Relaxed structures: Ibam Ti6Ge5(010) on P213 CoSi(110)

2 cells of Ti6Ge5(010) on 3 of CoSi(110), with [100] along [1-11]; the film is strained by +3.0% and −4.2% in the plane and +0.9% along its normal. The learned potential PET-MAD placed the film on the substrate, for up to three pairs of terminations. DFT then relaxed up to 6 Å on each side of the interface, with the rest of the substrate held and the rest of the film rigid, and the same atoms of each slab alone.

The strained slab of Ibam Ti6Ge5(010) alone (40 Ge and 48 Ti atoms), relaxed in r2SCAN+rVV10:
88
Lattice="4.3759 6.1884 0 -8.7518 6.1884 0 0 0 28.8" pbc="T T F"
Ge -3.516 3.24 6.562
Ge -0.276 3.182 6.56
Ge -7.892 6.333 6.561
Ge -4.652 6.276 6.56
Ti -2.01 5.369 6.699
Ti 2.594 7.241 6.7
Ti -6.387 8.463 6.699
Ti -1.783 10.334 6.7
Ti 0.836 4.756 8.225
Ti -3.539 7.85 8.225
Ti -0.253 7.855 8.225
Ti -4.628 10.948 8.226
Ti 0.292 1.663 8.739
Ti -1.897 3.211 8.741
Ti -4.084 4.758 8.74
Ti -6.273 6.304 8.741
Ge -1.668 5.856 9.146
Ge 2.251 6.754 9.147
Ge -6.044 8.95 9.146
Ge -2.124 9.848 9.147
Ge -3.837 2.787 10.52
Ge 0.045 3.634 10.519
Ge -8.214 5.882 10.52
Ge -4.331 6.729 10.519
Ti 2.48 4.757 10.869
Ti 0.292 6.305 10.866
Ti -1.896 7.851 10.869
Ti -4.084 9.399 10.866
Ti -1.298 1.735 11.672
Ti -2.497 4.688 11.672
Ti -5.674 4.829 11.672
Ti -6.872 7.782 11.672
Ge 1.818 6.148 12.939
Ge -1.231 6.46 12.941
Ge -2.558 9.242 12.939
Ge -5.607 9.554 12.941
Ti 0.327 4.035 13.001
Ti -4.049 7.129 13.001
Ti 0.256 8.576 13.002
Ti -4.12 11.671 13.002
Ge 0.289 1.667 14.101
Ge -1.899 3.214 14.089
Ge -4.087 4.761 14.101
Ge -6.275 6.308 14.089
Ti -1.863 5.582 15.19
Ti 2.442 7.031 15.189
Ti -6.239 8.676 15.19
Ti -1.934 10.126 15.189
Ge 0.955 4.915 15.251
Ge -0.375 7.696 15.251
Ge -3.421 8.009 15.251
Ge -4.751 10.79 15.251
Ti -0.336 3.143 16.502
Ti -3.46 3.285 16.499
Ti -4.712 6.237 16.502
Ti -7.836 6.379 16.499
Ti 2.477 4.758 17.319
Ti 0.29 6.305 17.315
Ti -1.898 7.852 17.319
Ti -4.085 9.399 17.315
Ge -1.651 1.234 17.66
Ge -6.027 4.328 17.66
Ge -2.143 5.186 17.66
Ge -6.519 8.281 17.66
Ge 0.493 4.276 19.003
Ge -3.883 7.37 19.003
Ge 0.086 8.333 19.003
Ge -4.29 11.427 19.003
Ti 0.29 1.663 19.428
Ti -1.899 3.211 19.431
Ti -4.086 4.757 19.428
Ti -6.275 6.305 19.431
Ti -1.322 6.34 19.909
Ti 1.905 6.267 19.909
Ti -5.698 9.434 19.909
Ti -2.471 9.361 19.909
Ge -1.353 1.665 21.564
Ti 0.175 3.828 21.566
Ge -5.729 4.76 21.564
Ge -2.446 4.764 21.565
Ti -4.201 6.923 21.566
Ge -6.822 7.858 21.565
Ti 0.402 8.786 21.567
Ti -3.974 11.88 21.567
Ge 2.478 4.755 22.201
Ge 0.295 6.306 22.203
Ge -1.898 7.85 22.201
Ge -4.081 9.4 22.203

The interface (48 Co, 40 Ge, 48 Si and 48 Ti atoms), relaxed in r2SCAN+rVV10:
184
Lattice="4.3759 6.1884 0 -8.7518 6.1884 0 0 0 43.2" pbc="T T F"
Si -6.101 6.063 7.277
Si -1.725 6.063 7.277
Si 2.651 6.063 7.277
Si -2.636 3.649 7.834
Si 1.74 3.649 7.834
Si -2.636 9.838 7.834
Co -3.891 5.526 7.851
Co 0.485 5.526 7.851
Co -3.891 11.714 7.851
Co -0.487 3.165 8.493
Co -4.863 9.353 8.493
Co -0.487 9.353 8.493
Co -7.006 7.715 8.664
Co -2.63 7.715 8.664
Co 1.746 7.715 8.664
Si -0.402 1.011 9.169
Si -4.778 7.2 9.169
Si -0.402 7.2 9.169
Co -6.1 5.308 9.411
Co -1.724 5.308 9.411
Co 2.652 5.308 9.411
Si -3.966 4.651 9.922
Si 0.41 4.651 9.922
Si -3.966 10.839 9.922
Si -1.781 3.07 10.286
Si -6.157 9.258 10.286
Si -1.781 9.258 10.286
Co 0.465 2.43 10.882
Si -6.975 6.781 10.858
Si -2.599 6.781 10.858
Si 1.777 6.781 10.858
Co -3.911 8.618 10.882
Co 0.465 8.618 10.882
Co -4.842 6.191 11.531
Co -0.467 6.191 11.531
Co 3.909 6.191 11.531
Co -2.65 4.641 11.778
Co 1.726 4.641 11.778
Co -2.649 10.829 11.778
Co -1.725 2.203 12.417
Si -4.786 4.063 12.405
Si -0.41 4.063 12.405
Co -6.1 8.391 12.417
Co -1.724 8.391 12.417
Si -4.786 10.252 12.405
Si 0.41 1.547 12.981
Si -3.966 7.736 12.981
Si 0.41 7.736 12.981
Si -6.154 6.188 13.369
Si -1.778 6.188 13.369
Si 2.598 6.188 13.369
Si -2.607 3.667 13.966
Si 1.77 3.676 13.961
Co -3.916 5.536 13.956
Co 0.46 5.544 13.96
Si -2.607 9.855 13.967
Co -3.916 11.73 13.955
Co -0.465 3.101 14.601
Co -4.837 9.285 14.587
Co -0.471 9.286 14.605
Co -7.034 7.73 14.845
Co -2.649 7.726 14.854
Co 1.719 7.732 14.864
Si -0.422 0.967 15.485
Co -6.128 5.279 15.502
Co -1.718 5.29 15.502
Co 2.641 5.303 15.518
Si -4.797 7.143 15.473
Si -0.416 7.16 15.506
Si -3.957 4.642 16.085
Si 0.403 4.67 16.094
Si -3.935 10.861 16.097
Si -6.186 9.3 16.422
Si -1.787 3.086 16.483
Si -1.78 9.318 16.514
Co -3.919 8.68 16.94
Co 0.446 2.454 16.986
Co 0.44 8.656 17.002
Si -6.979 6.706 17.09
Si -2.604 6.716 17.061
Si 1.786 6.76 17.14
Co -4.867 6.086 17.633
Co 3.929 6.174 17.686
Co -0.478 6.206 17.767
Co 1.684 4.645 17.95
Co -2.676 4.589 17.959
Co -2.641 10.826 18.148
Si -4.835 10.29 18.45
Co -6.103 8.366 18.474
Co -1.681 2.153 18.638
Si -0.435 4.047 18.56
Co -1.793 8.322 18.62
Si -4.802 4.075 18.759
Si -4.055 7.624 18.832
Si 0.488 1.495 19
Si 0.457 7.873 19.03
Ge -1.037 6.22 20.221
Ge 1.24 4.725 20.358
Ti 3.603 5.742 20.603
Ge -5.438 9.361 20.617
Ge -2.998 7.917 20.785
Ti -5.402 6.848 20.919
Ge -2.578 10.907 20.877
Ge -3.646 4.66 20.969
Ge 1.928 7.865 20.98
Ti -1.018 3.804 21.092
Ti -0.714 8.712 21.148
Ge 0.726 1.582 21.282
Ti -2.484 6.233 22.637
Ti 0.648 6.234 22.555
Ti 1.785 3.279 22.7
Ti -3.707 9.4 22.689
Ti -3.124 3.155 23.102
Ti -5.311 4.717 23.063
Ti -0.947 1.612 23.197
Ti -7.473 6.211 23.162
Ge 3.243 5.225 23.499
Ge -0.734 4.247 23.608
Ge -5.091 7.315 23.568
Ge -1.142 8.293 23.644
Ge 1.026 2.037 24.93
Ge -3.378 5.137 24.905
Ge 1.455 7.388 24.91
Ge -2.826 10.447 24.935
Ti 1.273 4.726 25.259
Ti -0.942 6.252 25.281
Ti -3.134 7.792 25.272
Ti -5.297 9.372 25.254
Ti -1.566 3.097 26.088
Ti -5.942 6.191 26.088
Ti 4.07 6.331 26.091
Ti -0.306 9.425 26.091
Ge 2.78 4.553 27.338
Ge -0.269 4.866 27.34
Ge -1.596 7.647 27.338
Ge -4.645 7.96 27.34
Ti 1.29 2.441 27.4
Ti -3.086 5.535 27.4
Ti 1.218 6.982 27.401
Ti -3.158 10.076 27.401
Ge -0.936 1.62 28.488
Ge -3.125 3.167 28.5
Ge -5.312 4.714 28.488
Ge -7.501 6.261 28.5
Ge 1.918 3.321 29.65
Ti -0.901 3.987 29.589
Ti 3.404 5.437 29.589
Ge -2.458 6.415 29.65
Ti -5.277 7.081 29.589
Ti -0.972 8.531 29.589
Ge 0.588 6.102 29.65
Ge -3.788 9.196 29.65
Ti 0.626 1.548 30.901
Ti -3.75 4.642 30.901
Ti 1.878 7.878 30.898
Ti -2.498 10.973 30.898
Ti 1.253 4.711 31.71
Ti -0.937 6.257 31.715
Ti -3.122 7.805 31.71
Ti -5.313 9.352 31.715
Ge -1.18 3.594 32.059
Ge 3.688 5.825 32.058
Ge -5.556 6.688 32.059
Ge -0.688 8.919 32.058
Ge 1.47 2.702 33.424
Ge -2.906 5.796 33.424
Ge 1.034 6.718 33.423
Ge -3.342 9.812 33.423
Ti -0.934 1.615 33.822
Ti -3.123 3.164 33.823
Ti -5.31 4.709 33.822
Ti -7.498 6.259 33.823
Ti -0.378 4.735 34.313
Ti 2.88 4.683 34.308
Ti -4.754 7.829 34.313
Ti -1.496 7.777 34.308
Ti 1.084 2.149 35.88
Ti -3.292 5.243 35.88
Ti 1.415 7.266 35.882
Ti -2.961 10.361 35.882
Ge -1.451 3.204 35.988
Ge 3.953 6.214 35.99
Ge -5.827 6.298 35.988
Ge -0.423 9.308 35.99

The strained slab of Ibam Ti6Ge5(010) alone (40 Ge and 48 Ti atoms), relaxed in r2SCAN+rVV10:
88
Lattice="4.3759 6.1884 0 -8.7518 6.1884 0 0 0 28.8" pbc="T T F"
Ge 1.248 4.71 6.612
Ge -0.94 6.258 6.612
Ge -3.128 7.804 6.613
Ge -5.316 9.352 6.612
Ge 0.708 1.624 7.176
Ti -1.049 3.784 7.229
Ge -3.668 4.718 7.176
Ti 3.544 5.637 7.23
Ti -5.425 6.878 7.229
Ge 1.787 7.797 7.175
Ti -0.832 8.731 7.229
Ge -2.589 10.891 7.175
Ti 1.825 3.207 8.903
Ti 0.671 6.214 8.904
Ti -2.551 6.301 8.903
Ti -3.705 9.308 8.904
Ti -0.941 1.616 9.314
Ti -3.128 3.163 9.318
Ti -5.317 4.71 9.313
Ti -7.504 6.258 9.318
Ge -0.741 4.219 9.79
Ge 3.237 5.202 9.79
Ge -5.117 7.313 9.79
Ge -1.139 8.296 9.79
Ge 0.991 2.034 11.128
Ge -3.385 5.128 11.128
Ge 1.503 7.387 11.129
Ge -2.873 10.481 11.129
Ti 1.248 4.711 11.473
Ti -0.94 6.256 11.473
Ti -3.128 7.805 11.473
Ti -5.316 9.351 11.473
Ti -1.572 3.095 12.298
Ti -5.948 6.19 12.298
Ti 4.064 6.329 12.301
Ti -0.312 9.424 12.301
Ge 2.774 4.552 13.549
Ge -1.602 7.646 13.549
Ti 1.283 2.439 13.611
Ge -0.275 4.864 13.55
Ti -3.092 5.533 13.611
Ti 1.212 6.981 13.612
Ge -4.651 7.959 13.55
Ti -3.164 10.075 13.612
Ge -0.943 1.619 14.698
Ge -3.131 3.165 14.71
Ge -5.318 4.713 14.698
Ge -7.507 6.26 14.71
Ti -0.907 3.986 15.8
Ti 3.398 5.436 15.799
Ti -5.283 7.08 15.8
Ti -0.978 8.53 15.799
Ge 1.911 3.32 15.86
Ge 0.581 6.1 15.861
Ge -2.464 6.414 15.86
Ge -3.794 9.195 15.861
Ti 0.62 1.547 17.111
Ti -3.756 4.641 17.111
Ti 1.872 7.877 17.108
Ti -2.504 10.972 17.108
Ti 1.247 4.71 17.92
Ti -0.943 6.256 17.925
Ti -3.129 7.804 17.92
Ti -5.319 9.35 17.925
Ge -1.186 3.592 18.27
Ge 3.682 5.824 18.269
Ge -5.562 6.686 18.27
Ge -0.694 8.918 18.269
Ge 1.464 2.701 19.635
Ge -2.912 5.795 19.635
Ge 1.028 6.717 19.634
Ge -3.348 9.811 19.634
Ti -0.94 1.614 20.032
Ti -3.129 3.163 20.033
Ti -5.316 4.708 20.032
Ti -7.504 6.257 20.033
Ti -0.384 4.734 20.524
Ti 2.874 4.682 20.518
Ti -4.76 7.828 20.524
Ti -1.502 7.776 20.518
Ti 1.078 2.148 22.09
Ti -3.298 5.242 22.09
Ti 1.409 7.265 22.092
Ti -2.967 10.359 22.092
Ge -1.457 3.203 22.199
Ge 3.947 6.213 22.201
Ge -5.833 6.297 22.199
Ge -0.429 9.307 22.201
